Relaxed point defects in PdAuTi6 (F4132)

Each is one defect in a periodic cell, named by the atoms that it adds and removes. Nearby atoms may have rearranged, and its site needn't be the most stable one. Unless it was free, the lattice is the bulk crystal's, which may come from another functional.

One Ti vacancy (Au8Pd8Ti47, net moment 1 μB), relaxed in r2SCAN:
63
Lattice="0 0.0061 10.1353 -5.0732 10.1282 -5.0615 -20.2928 20.2624 0.0122" pbc="T T T"
Ti -6.07 10.128 -2.568
Au -7.586 12.636 -2.526
Ti -11.423 15.143 -2.537
Ti -16.475 20.248 -2.533
Ti -21.559 25.338 -2.533
Au -22.862 27.846 -2.52
Ti -5.073 7.551 -1.251
Ti -10.171 12.576 -1.271
Ti -20.306 22.806 -1.26
Ti -15.233 17.714 -1.249
Ti -2.552 3.791 -0.014
Ti -7.602 8.88 -0.038
Ti -7.606 11.378 -0.005
Ti -12.703 13.941 0.002
Pd -15.226 15.216 0.02
Au -10.152 15.168 -0.004
Ti -12.701 16.466 0.02
Ti -17.786 18.985 -0.033
Au -15.241 20.262 0.034
Ti -17.79 21.539 -0.015
Ti -22.849 26.58 0.03
Ti -5.058 7.565 1.284
Ti -10.133 12.651 1.276
Ti -15.225 17.783 1.299
Ti -20.271 22.837 1.267
Ti -3.815 5.033 2.523
Au -7.61 7.605 2.541
Ti -8.886 10.143 2.532
Au -12.681 12.681 2.542
Pd -7.611 12.659 2.543
Ti -13.959 15.251 2.531
Ti -16.757 20.302 2.548
Pd -17.785 22.821 2.545
Ti -6.326 10.143 2.567
Ti -11.412 15.206 2.556
Ti -21.561 25.351 2.561
Pd -22.825 27.848 2.551
Ti -5.061 7.585 3.796
Ti -10.135 12.679 3.814
Ti -15.228 17.817 3.797
Ti -20.273 22.846 3.827
Ti -2.528 3.788 5.086
Ti -7.585 8.878 5.123
Ti -7.586 11.386 5.093
Ti -12.675 13.949 5.08
Au -15.225 15.227 5.063
Pd -10.152 15.179 5.087
Ti -12.674 16.477 5.067
Ti -17.764 18.99 5.124
Au -20.273 20.267 5.106
Pd -15.238 20.265 5.054
Ti -17.765 21.542 5.113
Ti -22.821 26.579 5.067
Ti -5.074 7.562 6.323
Ti -15.233 17.747 6.344
Ti -10.171 12.614 6.36
Ti -20.306 22.829 6.36
Ti -3.83 5.034 7.616
Pd -7.589 7.631 7.606
Ti -8.854 10.121 7.619
Ti -13.98 15.213 7.623
Ti -19.006 20.253 7.628
Pd -20.273 20.27 10.115

One Pd vacancy (Au8Pd7Ti48), relaxed in r2SCAN:
63
Lattice="0 0.0061 10.1353 -5.0732 10.1282 -5.0615 -20.2928 20.2624 0.0122" pbc="T T T"
Ti -6.352 10.121 -2.502
Au -7.611 12.662 -2.529
Ti -11.425 15.18 -2.533
Ti -16.506 20.249 -2.537
Au -17.76 22.791 -2.515
Ti -21.566 25.325 -2.533
Ti -5.089 7.578 -1.278
Ti -10.161 12.643 -1.26
Ti -15.232 17.714 -1.253
Ti -20.306 22.824 -1.261
Ti -2.548 3.779 -0.014
Pd -5.073 5.07 0.004
Ti -7.614 8.859 -0.009
Pd -10.145 10.131 0.006
Ti -7.614 11.404 0.021
Ti -12.695 13.918 -0.005
Au -10.145 15.184 0.01
Ti -12.695 16.483 0.027
Ti -17.733 18.989 -0.009
Ti -17.733 21.536 0.034
Ti -22.841 26.607 0.029
Ti -5.063 7.589 1.288
Ti -10.135 12.648 1.276
Ti -15.211 17.727 1.27
Ti -20.28 22.816 1.271
Ti -3.799 5.076 2.527
Au -7.611 7.6 2.541
Ti -8.86 10.148 2.526
Ti -6.352 10.142 2.515
Pd -7.606 12.661 2.547
Ti -13.941 15.221 2.532
Au -17.76 17.734 2.539
Pd -17.76 22.795 2.544
Ti -11.42 15.2 2.557
Ti -19.012 20.283 2.574
Ti -16.506 20.276 2.562
Ti -21.572 25.345 2.557
Pd -22.833 27.864 2.554
Ti -5.06 7.581 3.815
Ti -10.137 12.67 3.816
Ti -15.208 17.749 3.81
Ti -20.283 22.808 3.798
Ti -2.52 3.791 5.081
Ti -7.632 8.859 5.079
Au -10.146 10.134 5.074
Ti -7.632 11.409 5.069
Ti -12.671 13.912 5.091
Au -15.218 15.213 5.076
Ti -12.667 16.478 5.067
Ti -17.746 18.991 5.086
Au -20.29 20.265 5.08
Ti -17.746 21.54 5.073
Pd -20.293 25.327 5.082
Ti -22.817 26.619 5.068
Ti -5.086 7.573 6.347
Ti -10.158 12.683 6.339
Ti -15.234 17.754 6.346
Ti -20.309 22.819 6.364
Ti -3.794 5.047 7.615
Pd -7.606 7.608 7.6
Ti -8.86 10.121 7.622
Ti -13.946 15.193 7.621
Ti -19.012 20.248 7.585

One Au vacancy (Au7Pd8Ti48), relaxed in r2SCAN:
63
Lattice="0 0.0061 10.1353 -5.0732 10.1282 -5.0615 -20.2928 20.2624 0.0122" pbc="T T T"
Pd -20.294 25.325 -5.052
Ti -11.409 15.179 -2.562
Ti -6.341 10.129 -2.542
Au -7.615 12.665 -2.523
Ti -16.486 20.241 -2.536
Ti -21.574 25.314 -2.529
Au -22.835 27.857 -2.521
Ti -5.084 7.59 -1.286
Ti -10.166 12.61 -1.263
Ti -15.224 17.707 -1.262
Ti -20.31 22.791 -1.265
Ti -2.56 3.794 -0.009
Ti -7.619 8.854 -0.007
Ti -7.617 11.414 0.02
Ti -12.719 13.921 -0.009
Ti -12.719 16.473 0.027
Ti -17.763 18.98 -0.001
Pd -20.292 20.279 0.012
Ti -17.766 21.539 0.025
Au -20.294 25.328 0.015
Ti -22.852 26.6 0.028
Ti -5.062 7.592 1.297
Ti -10.127 12.614 1.276
Ti -15.215 17.711 1.285
Ti -20.277 22.793 1.293
Ti -3.81 5.081 2.503
Au -7.604 7.596 2.543
Ti -8.88 10.133 2.525
Au -12.677 12.669 2.537
Ti -13.938 15.211 2.533
Ti -19.025 20.284 2.531
Ti -6.34 10.152 2.554
Ti -11.409 15.215 2.581
Ti -16.488 20.265 2.56
Ti -21.574 25.342 2.559
Pd -22.832 27.86 2.555
Ti -5.054 7.651 3.804
Ti -10.135 12.673 3.782
Ti -15.204 17.735 3.799
Ti -20.288 22.817 3.807
Au 0.001 0.002 5.068
Ti -2.5 3.792 5.085
Ti -7.601 8.851 5.085
Au -10.145 10.135 5.074
Ti -7.6 11.41 5.061
Ti -12.663 13.927 5.087
Pd -10.148 15.2 5.077
Ti -12.663 16.473 5.067
Ti -17.747 18.989 5.093
Pd -15.219 20.249 5.08
Ti -17.748 21.549 5.068
Ti -22.793 26.607 5.069
Ti -5.093 7.655 6.343
Ti -10.157 12.675 6.366
Ti -15.237 17.737 6.357
Ti -20.297 22.821 6.354
Pd -2.539 2.54 7.599
Ti -3.809 5.057 7.638
Pd -7.607 7.6 7.603
Ti -8.878 10.116 7.622
Pd -12.68 12.672 7.612
Ti -13.938 15.189 7.62
Ti -19.027 20.267 7.629
